Relaxed structures from a DFT study of gaseous Se(OH)2; name: dihydroxoselenium

They can include metastable forms and fragments. An ion may have rearranged or come apart. Learned potentials proposed many of the starting structures.

The neutral form of Se(OH)2 (2 H, 2 O and 1 Se atoms, singlet), relaxed in ωB97X-D3(BJ):
5
pbc="F F F"
Se -0.272 -0.083 -0.985
O 1.189 -0.67 -0.153
H 0.972 -1.507 0.273
O -1.127 0.688 0.374
H -0.762 1.572 0.492

The cation of Se(OH)2 (2 H, 2 O and 1 Se atoms, charge +1, doublet), relaxed in ωB97X-D3(BJ):
5
pbc="F F F"
Se 0.058 0.271 -0.999
O 0.953 -1.075 -0.49
H 0.866 -1.284 0.461
O -0.655 0.648 0.515
H -1.223 1.44 0.513

The anion of Se(OH)2 (2 H, 2 O and 1 Se atoms, charge -1, doublet), relaxed in ωB97X-D3(BJ):
5
pbc="F F F"
Se -0.097 -0.033 -0.321
O 1.669 -0.988 -0.383
H 1.446 -1.878 -0.095
O -1.654 0.992 0.43
H -1.363 1.907 0.37
